Relaxed surfaces of TiFe2Ge (Fm-3m)

Miller indices refer to the conventional cell with roughly a = 5.8 Å. A slab's termination, or an adsorbate's site, needn't be the most stable one. Unless it was free, the lattice is the bulk crystal's, which may come from another functional.

A (110) slab (14 Fe, 7 Ge and 7 Ti atoms), relaxed in r2SCAN:
28
Lattice="4.0551 0 0 0 5.7348 0 0 0 26.8654" pbc="T T F"
Ge 0 0 7.264
Ti 0 2.867 7.327
Fe 2.028 1.346 7.452
Fe 2.028 4.389 7.452
Ti 2.028 0 9.392
Fe 0 1.455 9.361
Ge 2.028 2.867 9.357
Fe 0 4.279 9.361
Ge 0 0 11.403
Fe 2.028 1.439 11.413
Ti 0 2.867 11.397
Fe 2.028 4.296 11.413
Ti 2.028 0 13.433
Fe 0 1.433 13.433
Ge 2.028 2.867 13.433
Fe 0 4.301 13.433
Ge 0 0 15.463
Fe 2.028 1.439 15.453
Ti 0 2.867 15.468
Fe 2.028 4.296 15.453
Ti 2.028 0 17.473
Fe 0 1.455 17.505
Ge 2.028 2.867 17.508
Fe 0 4.279 17.505
Fe 2.028 1.346 19.413
Fe 2.028 4.389 19.413
Ti 0 2.867 19.539
Ge 0 0 19.601

A (311) slab (28 Fe, 14 Ge and 14 Ti atoms), relaxed in r2SCAN:
56
Lattice="4.0551 0 0 0 13.4493 0 0 0 26.8038" pbc="T T F"
Ge 0 0.043 7.447
Fe 2.028 6.64 7.664
Fe 0 11.184 7.981
Ti 0 8.611 8.168
Ti 2.028 1.916 8.263
Fe 0 6.284 8.608
Fe 2.028 12.992 8.63
Ge 2.028 10.445 8.98
Ge 0 3.766 9.06
Fe 2.028 7.946 9.449
Fe 0 1.322 9.513
Ti 2.028 5.437 9.858
Ti 0 12.253 9.947
Fe 0 9.767 10.335
Fe 2.028 3.039 10.377
Ge 2.028 0.617 10.831
Ge 0 7.331 10.814
Fe 0 4.889 11.246
Fe 2.028 11.619 11.235
Ti 2.028 9.188 11.639
Ti 0 2.457 11.701
Fe 0 0.017 12.125
Fe 2.028 6.717 12.074
Ge 0 11.006 12.52
Ge 2.028 4.283 12.554
Fe 0 8.551 12.945
Fe 2.028 1.839 12.999
Ti 0 6.113 13.402
Ti 2.028 12.838 13.402
Fe 2.028 10.388 13.805
Fe 0 3.676 13.859
Ge 2.028 7.944 14.249
Ge 0 1.22 14.284
Fe 2.028 5.51 14.729
Fe 0 12.21 14.679
Ti 0 9.769 15.103
Ti 2.028 3.038 15.165
Fe 2.028 0.608 15.568
Fe 0 7.338 15.558
Ge 0 4.896 15.99
Ge 2.028 11.61 15.973
Fe 2.028 9.187 16.427
Fe 0 2.46 16.469
Ti 2.028 6.79 16.945
Ti 0 13.423 16.857
Fe 0 10.905 17.291
Fe 2.028 4.28 17.355
Ge 0 8.46 17.744
Ge 2.028 1.782 17.824
Fe 0 5.942 18.195
Fe 2.028 12.684 18.174
Ti 2.028 10.311 18.541
Ti 0 3.615 18.636
Fe 0 1.043 18.823
Fe 2.028 5.586 19.14
Ge 0 12.183 19.357

A (111) slab (10 Fe, 5 Ge and 5 Ti atoms), relaxed in r2SCAN with the first 8 atoms held:
20
Lattice="4.0551 0 0 -2.0276 3.5118 0 0 0 30.4272" pbc="T T F"
Ge 0 2.341 12.316
Fe 2.028 1.171 13.144
Ti 0 0 13.972
Fe 0 2.341 14.8
Ge 2.028 1.171 15.627
Fe 0 0 16.455
Ti 0 2.341 17.283
Fe 2.028 1.171 18.111
Ti 0 2.341 7.434
Fe 2.028 1.171 8.279
Ge 0 0 8.909
Fe 0 2.341 9.793
Ti 2.028 1.171 10.666
Fe 0 0 11.483
Ge 0 0 18.957
Fe 0 2.341 19.757
Ti 2.028 1.171 20.615
Fe 0 0 21.457
Ge 0 2.341 22.242
Fe 2.028 1.171 22.873

A (100) slab (10 Fe, 5 Ge and 5 Ti atoms), relaxed in r2SCAN with the first 8 atoms held:
20
Lattice="4.0551 0 0 0 4.0551 0 0 0 27.6033" pbc="T T F"
Ge 0 0 11.651
Ti 2.028 2.028 11.651
Fe 2.028 0 13.085
Fe 0 2.028 13.085
Ti 0 0 14.519
Ge 2.028 2.028 14.519
Fe 2.028 0 15.952
Fe 0 2.028 15.952
Fe 2.028 0 7.489
Fe 0 2.028 7.489
Ti 0 0 8.749
Ge 2.028 2.028 8.79
Fe 2.028 0 10.242
Fe 0 2.028 10.242
Ge 0 0 17.375
Ti 2.028 2.028 17.381
Fe 2.028 0 18.852
Fe 0 2.028 18.852
Ti 0 0 20.285
Ge 2.028 2.028 20.3

A (331) slab (32 Fe, 16 Ge and 16 Ti atoms), relaxed in r2SCAN:
64
Lattice="4.0551 0 0 0 17.6759 0 0 0 25.2252" pbc="T T F"
Ti 0 2.639 7.48
Fe 2.028 1.247 7.902
Fe 0 10.026 7.876
Ge 0 17.594 7.881
Ge 2.028 8.778 7.989
Fe 0 7.5 8.417
Fe 2.028 16.418 8.433
Ti 2.028 6.018 8.607
Ti 0 14.919 8.649
Fe 0 4.629 9.026
Fe 2.028 13.448 9.088
Ge 2.028 3.298 9.235
Ge 0 12.079 9.252
Fe 0 1.874 9.643
Fe 2.028 10.739 9.595
Ti 0 9.32 10.003
Ti 2.028 0.466 10.054
Fe 2.028 7.871 10.309
Fe 0 16.72 10.322
Ge 0 6.509 10.62
Ge 2.028 15.344 10.622
Fe 2.028 5.124 10.926
Fe 0 13.97 10.94
Ti 0 3.719 11.283
Ti 2.028 12.56 11.282
Fe 2.028 2.339 11.633
Fe 0 11.183 11.627
Ge 2.028 9.773 11.938
Ge 0 0.922 11.981
Fe 0 8.367 12.295
Fe 2.028 17.202 12.316
Ti 2.028 6.982 12.608
Ti 0 15.811 12.617
Fe 0 5.591 12.909
Fe 2.028 14.426 12.93
Ge 2.028 4.195 13.244
Ge 0 13.019 13.287
Fe 0 2.778 13.593
Fe 2.028 11.609 13.598
Ti 2.028 1.398 13.942
Ti 0 10.232 13.944
Fe 2.028 8.823 14.285
Fe 0 17.668 14.299
Ge 0 7.449 14.603
Ge 2.028 16.283 14.606
Fe 2.028 6.073 14.903
Fe 0 14.921 14.917
Ti 0 4.65 15.171
Ti 2.028 13.472 15.222
Fe 2.028 3.243 15.583
Fe 0 12.053 15.63
Ge 0 1.818 15.99
Ge 2.028 10.713 15.973
Fe 0 9.345 16.138
Fe 2.028 0.488 16.199
Ti 2.028 7.873 16.577
Ti 0 16.774 16.618
Fe 0 6.374 16.792
Fe 2.028 15.292 16.808
Ge 0 14.015 17.236
Fe 0 3.87 17.324
Ge 2.028 5.199 17.344
Fe 2.028 12.766 17.349
Ti 2.028 2.477 17.746

A (210) slab (32 Fe, 16 Ge and 16 Ti atoms), relaxed in r2SCAN:
64
Lattice="5.7348 0 0 0 12.8234 0 0 0 24.9587" pbc="T T F"
Ge 0 3.766 7.423
Ti 2.867 3.778 7.429
Fe 1.403 1.985 8.087
Fe 4.331 1.985 8.087
Fe 1.668 8.562 8.23
Fe 4.067 8.562 8.23
Ti 0 6.572 8.519
Ge 0 12.806 8.533
Ge 2.867 6.465 8.562
Ti 2.867 12.777 8.593
Fe 1.449 4.556 9.233
Fe 4.286 4.556 9.233
Fe 1.353 10.816 9.232
Fe 4.382 10.816 9.232
Ti 0 2.577 9.932
Ge 2.867 2.577 9.915
Ge 0 8.967 9.96
Ti 2.867 8.996 10.075
Fe 1.454 0.626 10.51
Fe 4.281 0.626 10.51
Fe 1.406 7.041 10.54
Fe 4.329 7.041 10.54
Ti 0 11.534 11.145
Ge 2.867 11.522 11.117
Ge 0 5.129 11.188
Ti 2.867 5.151 11.183
Fe 1.44 3.217 11.843
Fe 4.295 3.217 11.843
Fe 1.415 9.626 11.911
Fe 4.32 9.626 11.911
Ge 0 1.285 12.44
Ti 2.867 1.276 12.451
Ti 0 7.7 12.508
Ge 2.867 7.691 12.519
Fe 1.452 12.174 13.048
Fe 4.282 12.174 13.048
Fe 1.427 5.76 13.116
Fe 4.308 5.76 13.116
Ti 0 3.825 13.776
Ge 2.867 3.848 13.771
Ge 0 10.278 13.841
Ti 2.867 10.266 13.813
Fe 1.462 1.935 14.419
Fe 4.273 1.935 14.419
Fe 1.414 8.35 14.449
Fe 4.321 8.35 14.449
Ti 0 12.803 14.883
Ge 2.867 0.009 14.999
Ge 0 6.4 15.044
Ti 2.867 6.399 15.026
Fe 1.418 4.421 15.726
Fe 4.316 4.421 15.726
Fe 1.514 10.984 15.727
Fe 4.221 10.984 15.727
Ti 2.867 2.404 16.44
Ge 0 2.512 16.397
Ti 0 9.023 16.365
Ge 2.867 8.994 16.426
Fe 1.2 0.414 16.729
Fe 4.535 0.414 16.729
Fe 1.464 6.992 16.871
Fe 4.271 6.992 16.871
Ti 0 5.198 17.53
Ge 2.867 5.21 17.536
